Relaxed surfaces of TaSe (R-3m)

Miller indices refer to the conventional cell with roughly a = 3.3 Å, c = 28.2 Å. A slab's termination, or an adsorbate's site, needn't be the most stable one. Unless it was free, the lattice is the bulk crystal's, which may come from another functional.

A (0001) slab (4 Se and 4 Ta atoms), relaxed in r2SCAN+rVV10:
8
Lattice="3.3236 0 0 -1.6618 2.8784 0 0 0 29.2867" pbc="T T F"
Se 0 0 7.426
Ta 0 1.919 9.149
Ta 1.662 0.959 11.314
Se 0 0 13.034
Se 0 1.919 16.253
Ta 1.662 0.959 17.973
Ta 0 0 20.138
Se 0 1.919 21.861

A (01-18) slab (14 Se and 14 Ta atoms), relaxed in r2SCAN+rVV10 with the first 10 atoms held:
28
Lattice="3.3236 0 0 0 11.6668 0 0 0 30.051" pbc="T T F"
Se 0 7.817 12.099
Se 1.662 2.261 13.616
Ta 1.662 11.371 13.93
Ta 1.662 8.48 13.953
Se 1.662 5.923 14.267
Se 0 0.368 15.784
Ta 0 6.587 16.121
Ta 0 9.477 16.098
Se 0 4.029 16.435
Se 1.662 10.141 17.952
Se 1.662 4.273 7.479
Se 0 11.596 7.769
Ta 0 2.429 8.177
Ta 1.662 0.492 9.669
Ta 1.662 3.602 9.971
Se 1.662 9.608 9.961
Ta 0 1.645 11.728
Se 0 4.413 11.68
Ta 0 10.362 11.786
Ta 1.662 4.645 18.323
Ta 1.662 7.596 18.265
Se 1.662 1.877 18.371
Ta 0 2.688 20.08
Se 0 8.349 20.09
Ta 0 5.798 20.382
Ta 1.662 3.862 21.873
Se 1.662 6.361 22.282
Se 0 2.017 22.572
